Relaxed surfaces of Tl2PdAs4Se8 (Cm)

Miller indices refer to the conventional cell with roughly a = 9.2 Å, b = 13.4 Å, c = 6.7 Å, beta = 95.9°. A slab's termination, or an adsorbate's site, needn't be the most stable one. Unless it was free, the lattice is the bulk crystal's, which may come from another functional.

A (110) slab (8 As, 2 Pd, 16 Se and 4 Tl atoms), relaxed in r2SCAN+rVV10 with the first 12 atoms held:
30
Lattice="6.6641 0 0 0.463 8.1052 0 0 0 27.7182" pbc="T T F"
As 4.33 4.167 11.377
Tl 0.03 -0.001 11.825
Se 3.952 1.888 12.056
As 1.188 3.398 12.623
Se 2.654 5.327 12.722
Se 5.95 4.91 12.98
Se 2.191 0.185 14.738
Se 5.487 0.099 15.22
As 3.867 1.863 15.323
Se 0.557 3.312 15.933
Tl 4.156 5.343 15.885
As 0.725 0.987 16.496
Se 3.124 5.329 7.134
Se 6.409 5.173 7.72
As 4.821 6.941 7.76
Se 1.07 0.359 8.312
Tl 4.89 2.255 8.621
As 1.668 6.132 8.882
Se 4.446 7.221 10.123
Pd 2.519 1.111 10.175
Se 1.044 3.076 10.245
Se 3.491 2.077 17.685
Pd 2.066 4.104 17.733
Se 0.487 6.005 17.829
As 3.894 7.111 18.98
Tl 6.12 3.054 19.221
Se 3.403 4.855 19.679
Se 1.689 0.268 20.124
As 0.714 6.456 20.182
Se 5.424 7.842 20.654

A (010) slab (8 As, 2 Pd, 16 Se and 4 Tl atoms), relaxed in r2SCAN+rVV10 with the first 18 atoms held:
30
Lattice="6.6641 0 0 0.9259 9.117 0 0 0 30.9207" pbc="T T F"
Pd 2.528 1.983 12.109
Tl 4.619 4.205 12.109
Tl 0.956 9.116 12.109
Se 3.952 0.87 13.801
Se 1.02 3.024 13.762
Se 3.117 6.812 13.902
Se 6.413 6.365 14.101
As 4.33 2.713 15.303
As 1.188 1.25 15.368
As 1.651 5.809 15.553
As 4.793 7.272 15.618
Se 5.95 1.806 16.82
Se 2.654 2.253 17.019
Se 4.415 5.428 17.12
Se 1.483 7.583 17.159
Tl 0.493 4.558 18.811
Pd 2.991 6.541 18.811
Tl 5.082 8.764 18.811
Se 2.693 2.608 7.302
Se 5.936 1.672 7.399
As 1.255 1.392 8.771
As 4.463 2.674 8.951
Se 3.934 0.836 10.429
Se 0.948 3.016 10.515
Se 1.411 7.574 20.406
Se 4.397 5.395 20.492
As 4.926 7.232 21.97
As 1.718 5.95 22.149
Se 6.399 6.231 23.521
Se 3.156 7.167 23.619

A (100) slab (12 As, 3 Pd, 24 Se and 6 Tl atoms), relaxed in r2SCAN+rVV10 with the first 15 atoms held:
45
Lattice="6.6641 0 0 0 13.4036 0 0 0 27.7234" pbc="T T F"
Tl 4.156 6.702 11.758
Se 0.557 5.05 12.94
Se 0.557 8.354 12.94
As 3.867 3.508 13.251
As 3.867 9.895 13.251
Se 2.191 1.792 13.711
Se 2.191 11.611 13.711
Pd 2.065 6.702 13.981
Se 5.487 1.992 14.158
Se 5.487 11.412 14.158
As 0.725 3.443 14.714
As 0.725 9.96 14.714
Se 3.489 5.01 15.094
Se 3.489 8.393 15.094
Tl 6.231 6.702 15.965
Tl 5.035 0 7.731
Se 1.036 1.702 8.269
Se 1.036 11.701 8.269
As 4.289 3.243 8.697
As 4.289 10.16 8.697
Se 2.588 4.917 9.126
Se 2.588 8.486 9.126
Pd 2.442 0 9.386
Se 5.884 4.714 9.669
Se 5.884 8.69 9.669
As 1.128 3.26 10.101
As 1.128 10.144 10.101
Se 3.944 1.655 10.469
Se 3.944 11.748 10.469
Tl 0.162 0 11.544
Tl 3.645 0 16.34
Se 0.02 1.638 17.557
Se 0.02 11.766 17.557
As 3.447 3.192 17.872
As 3.447 10.212 17.872
Se 1.711 4.874 18.15
Se 1.711 8.53 18.15
Pd 1.6 0 18.554
Se 4.977 4.742 18.851
Se 4.977 8.662 18.851
As 0.257 3.321 19.254
As 0.257 10.082 19.254
Se 2.961 1.717 19.716
Se 2.961 11.687 19.716
Tl 5.593 0 20.208

A (130) slab (12 As, 3 Pd, 24 Se and 6 Tl atoms), relaxed in r2SCAN+rVV10 with the first 27 atoms held:
45
Lattice="6.6641 0 0 1.3889 15.2293 0 0 0 31.2588" pbc="T T F"
Se 6.413 6.592 11.588
Pd 2.528 1.78 11.728
Tl 0.03 -0.001 12.601
As 4.793 8.074 12.55
Se 1.02 3.443 12.753
As 1.651 6.731 13.136
Se 3.952 1.526 13.736
Se 1.483 9.031 13.798
As 4.33 3.842 14.274
Se 4.415 7.079 14.71
Tl 5.082 10.819 14.761
As 1.188 2.557 14.976
Se 3.58 13.948 15.224
Se 6.876 13.634 15.6
Pd 2.991 8.823 15.74
Se 5.95 3.695 16.035
Se 2.654 4.184 16.017
Tl 7.157 7.042 16.613
As 5.255 15.116 16.562
Se 1.483 10.485 16.765
As 2.114 13.774 17.148
Se 4.415 8.568 17.748
Se 0.557 0.844 17.81
As 4.793 10.884 18.286
Se 4.878 14.122 18.722
Tl 4.156 2.632 18.773
As 1.651 9.599 18.988
Se 4.062 15.186 7.213
Se 7.321 14.427 7.756
As 4.453 0.842 8.593
As 2.631 14.871 9.099
Se 0.972 1.926 9.812
Se 5.32 15.197 10.783
Tl 4.859 3.513 10.865
Se 3.116 6.948 11.221
Pd 2.107 0.711 19.718
Se 3.073 11.29 19.95
Se 6.361 10.607 20.069
Se 0.555 2.419 20.629
Tl 7.547 14.371 20.557
Se 3.516 0.565 21.747
As 4.05 2.89 22.157
As 0.856 1.851 22.945
Se 2.287 3.638 23.633
Se 5.53 2.768 23.994
